Relaxed structures: R3m InSe(0001) on P-3m1 Mg3Sb2(01-11)

8 cells of InSe(0001) on 3 of Mg3Sb2(01-11), with [4-510] along [10-1-1]; the film is strained by +2.1% and −1.8% in the plane and −0.1% along its normal. The learned potential PET-MAD placed the film on the substrate, for up to three pairs of terminations. DFT then relaxed up to 6 Å on each side of the interface, with the rest of the substrate held and the rest of the film rigid, and the same atoms of each slab alone.

The interface (48 In, 63 Mg, 42 Sb and 48 Se atoms), relaxed in r2SCAN+rVV10:
201
Lattice="6.8386 8.2143 0 -6.8386 8.2143 0 0 0 64" pbc="T T F"
Sb -2.284 5.274 7.3
Sb 2.275 5.274 7.3
Sb -0.005 13.488 7.3
Mg -4.565 5.576 8.778
Mg -0.006 5.576 8.778
Mg 4.553 5.576 8.778
Mg -2.286 7.616 8.896
Mg 2.273 7.616 8.896
Mg -0.007 15.83 8.896
Mg -2.282 3.302 9.351
Mg 2.277 3.302 9.351
Mg -0.002 11.516 9.351
Sb -4.566 8.645 10.185
Sb -0.007 8.645 10.185
Sb 4.552 8.645 10.185
Sb -0.003 3.896 11.093
Sb -2.282 12.111 11.093
Sb 2.277 12.111 11.093
Mg -4.557 6.615 12.202
Mg 0.002 6.615 12.202
Mg 4.561 6.615 12.202
Mg 0.013 1.242 12.4
Mg -2.266 9.456 12.4
Mg 2.293 9.456 12.4
Mg -2.281 4.254 12.646
Mg 2.278 4.254 12.646
Mg -0.002 12.468 12.646
Sb -2.28 6.788 13.932
Sb 2.279 6.788 13.932
Sb 0 15.002 13.932
Sb -4.559 10.292 14.352
Sb 0 10.292 14.352
Sb 4.559 10.292 14.352
Mg -2.279 4.641 15.757
Mg 2.279 4.641 15.757
Mg 0 12.855 15.757
Mg -4.559 7.591 15.873
Mg 0 7.591 15.873
Mg 4.559 7.591 15.873
Mg 0 2.327 15.99
Mg -2.28 10.541 15.99
Mg 2.279 10.541 15.99
Sb 0 4.89 17.395
Sb -2.28 13.104 17.395
Sb 2.279 13.104 17.395
Sb 0 0.18 17.814
Sb -2.279 8.394 17.814
Sb 2.279 8.394 17.814
Mg 0 2.743 19.219
Mg -2.279 10.957 19.219
Mg 2.279 10.957 19.219
Mg -2.279 5.693 19.336
Mg 2.279 5.693 19.336
Mg 0 13.908 19.336
Mg -4.559 8.643 19.452
Mg 0 8.643 19.452
Mg 4.559 8.643 19.452
Sb -2.279 2.992 20.857
Sb 2.279 2.992 20.857
Sb 0 11.206 20.857
Sb -4.559 6.496 21.277
Sb 0 6.496 21.277
Sb 4.559 6.497 21.277
Mg -4.559 9.06 22.682
Mg 0 9.06 22.682
Mg 4.559 9.06 22.682
Mg 0 3.796 22.798
Mg -2.279 12.01 22.798
Mg 2.28 12.01 22.798
Mg -2.28 6.746 22.914
Mg 2.279 6.746 22.914
Mg 0 14.96 22.914
Sb 0 1.094 24.319
Sb -2.28 9.309 24.319
Sb 2.28 9.309 24.319
Sb -2.279 4.599 24.739
Sb 2.279 4.599 24.739
Sb 0 12.813 24.739
Mg -2.261 7.13 26.022
Mg 2.278 7.137 26.032
Mg -0.018 15.345 26.023
Mg -4.547 10.124 26.232
Mg -0.006 10.128 26.315
Mg 4.579 10.129 26.318
Mg -0.001 4.748 26.476
Mg -2.278 12.965 26.476
Mg 2.28 12.967 26.459
Sb -4.558 7.493 27.53
Sb 0.005 7.46 27.593
Sb 4.551 7.461 27.593
Sb -0.028 2.75 28.508
Sb -2.253 10.961 28.504
Sb 2.281 10.967 28.514
Mg -2.299 8.1 29.28
Mg 2.276 8.072 29.324
Mg 0.021 16.317 29.274
Mg 2.281 3.766 29.766
Mg -4.554 5.791 29.815
Mg -2.287 3.75 29.878
Mg -0.023 5.811 29.947
Mg 0.008 11.97 29.864
Mg 4.579 5.82 29.954
Sb -2.333 6.157 31.339
Sb 0.061 14.373 31.328
Sb 2.276 6.083 31.369
Se -1.042 1.496 34.507
Se 2.384 3.524 34.523
Se -4.465 7.653 34.51
Se -1.037 9.7 34.505
Se 2.377 11.763 34.503
Se -0.993 5.581 34.596
Se 2.392 7.687 34.583
Se -1.081 13.791 34.602
In 0.089 3.51 35.823
In -3.351 5.601 35.777
In 3.444 5.588 35.826
In 0.072 7.672 35.82
In -3.35 9.691 35.794
In 3.498 9.743 35.818
In 0.072 11.737 35.805
In 0.064 15.87 35.789
In 0.071 3.535 38.6
In -3.355 5.595 38.578
In 3.477 5.593 38.601
In 0.066 7.654 38.599
In -3.349 9.701 38.587
In 3.491 9.71 38.598
In 0.071 11.75 38.592
In 0.068 15.867 38.583
Se -1.038 1.488 39.854
Se 2.381 3.542 39.854
Se -1.038 5.595 39.854
Se -4.457 7.649 39.854
Se 2.381 7.649 39.854
Se -1.038 9.703 39.854
Se 2.381 11.756 39.854
Se -1.038 13.81 39.854
Se -2.163 3.544 42.962
Se 1.256 5.597 42.962
Se -2.163 7.651 42.962
Se 4.676 7.651 42.962
Se -5.582 9.705 42.962
Se 1.256 9.705 42.962
Se -2.163 11.758 42.962
Se 1.256 13.812 42.962
In -1.058 1.491 44.228
In 2.361 3.544 44.228
In -1.058 5.598 44.228
In -4.477 7.651 44.228
In 2.361 7.651 44.228
In -1.058 9.705 44.228
In 2.361 11.758 44.228
In -1.058 13.812 44.228
In -1.071 1.487 47.016
In 2.349 3.541 47.016
In -1.071 5.594 47.016
In -4.49 7.648 47.016
In 2.349 7.648 47.016
In -1.071 9.702 47.016
In 2.349 11.755 47.016
In -1.071 13.809 47.016
Se -2.178 3.542 48.282
Se 1.242 5.596 48.282
Se -2.178 7.649 48.282
Se 4.661 7.649 48.282
Se -5.597 9.703 48.282
Se 1.242 9.703 48.282
Se -2.178 11.756 48.282
Se 1.242 13.81 48.282
Se 0.117 3.544 51.39
Se -3.302 5.597 51.39
Se 3.536 5.597 51.39
Se 0.117 7.651 51.39
Se -3.302 9.705 51.39
Se 3.536 9.705 51.39
Se 0.117 11.758 51.39
Se 0.117 15.865 51.39
In 1.221 1.491 52.656
In -2.198 3.544 52.656
In 1.221 5.598 52.656
In -2.198 7.651 52.656
In 4.641 7.651 52.656
In 1.221 9.705 52.656
In -2.198 11.758 52.656
In 1.221 13.812 52.656
In 1.223 1.488 55.446
In -2.196 3.542 55.446
In 1.223 5.595 55.446
In -2.196 7.649 55.446
In 4.642 7.649 55.446
In 1.223 9.703 55.446
In -2.196 11.756 55.446
In 1.223 13.81 55.446
Se 0.116 3.543 56.715
Se -3.303 5.597 56.715
Se 3.535 5.597 56.715
Se 0.116 7.651 56.715
Se -3.303 9.704 56.715
Se 3.535 9.704 56.715
Se 0.116 11.758 56.715
Se 0.116 15.865 56.715

The strained slab of R3m InSe(0001) alone (48 In and 48 Se atoms), relaxed in r2SCAN+rVV10:
96
Lattice="6.8386 8.2143 0 -6.8386 8.2143 0 0 0 35.84" pbc="T T F"
Se -1.037 1.485 6.829
Se 2.384 3.537 6.828
Se -1.035 5.59 6.829
Se -4.456 7.644 6.829
Se 2.384 7.644 6.828
Se -1.036 9.698 6.828
Se 2.384 11.753 6.827
Se -1.036 13.806 6.829
In 0.071 3.538 8.096
In -3.349 5.59 8.096
In 3.49 5.59 8.095
In 0.071 7.644 8.096
In -3.35 9.697 8.096
In 3.488 9.699 8.096
In 0.07 11.751 8.096
In 0.069 15.859 8.096
In 0.068 3.54 10.888
In -3.352 5.593 10.888
In 3.487 5.593 10.888
In 0.068 7.647 10.887
In -3.351 9.7 10.888
In 3.487 9.7 10.888
In 0.068 11.754 10.888
In 0.068 15.861 10.887
Se -1.037 1.486 12.152
Se 2.382 3.54 12.152
Se -1.037 5.593 12.152
Se -4.457 7.647 12.152
Se 2.382 7.647 12.152
Se -1.037 9.7 12.152
Se 2.382 11.754 12.152
Se -1.037 13.808 12.152
Se -2.162 3.542 15.26
Se 1.257 5.595 15.26
Se -2.162 7.649 15.26
Se 4.676 7.649 15.26
Se -5.582 9.702 15.26
Se 1.257 9.702 15.26
Se -2.162 11.756 15.26
Se 1.257 13.809 15.26
In -1.058 1.488 16.526
In 2.361 3.542 16.526
In -1.058 5.596 16.526
In -4.477 7.649 16.526
In 2.361 7.649 16.526
In -1.058 9.703 16.526
In 2.361 11.756 16.526
In -1.058 13.81 16.526
In -1.07 1.485 19.314
In 2.349 3.539 19.314
In -1.07 5.592 19.314
In -4.489 7.646 19.314
In 2.349 7.646 19.314
In -1.07 9.7 19.314
In 2.349 11.753 19.314
In -1.07 13.807 19.314
Se -2.177 3.54 20.58
Se 1.242 5.593 20.58
Se -2.177 7.647 20.58
Se 4.661 7.647 20.58
Se -5.596 9.7 20.58
Se 1.242 9.7 20.58
Se -2.177 11.754 20.58
Se 1.242 13.808 20.58
Se 0.117 3.542 23.688
Se -3.302 5.595 23.688
Se 3.537 5.595 23.688
Se 0.117 7.649 23.688
Se -3.302 9.702 23.688
Se 3.536 9.702 23.688
Se 0.117 11.756 23.688
Se 0.117 15.863 23.688
In 1.222 1.488 24.954
In -2.197 3.542 24.954
In 1.222 5.596 24.954
In -2.197 7.649 24.954
In 4.641 7.649 24.954
In 1.222 9.703 24.954
In -2.197 11.756 24.954
In 1.222 13.81 24.954
In 1.223 1.486 27.744
In -2.196 3.539 27.744
In 1.223 5.593 27.744
In -2.196 7.647 27.744
In 4.643 7.647 27.744
In 1.223 9.7 27.744
In -2.196 11.754 27.744
In 1.223 13.807 27.744
Se 0.117 3.541 29.013
Se -3.303 5.595 29.013
Se 3.536 5.595 29.013
Se 0.117 7.648 29.013
Se -3.303 9.702 29.013
Se 3.536 9.702 29.013
Se 0.117 11.756 29.013
Se 0.117 15.863 29.013
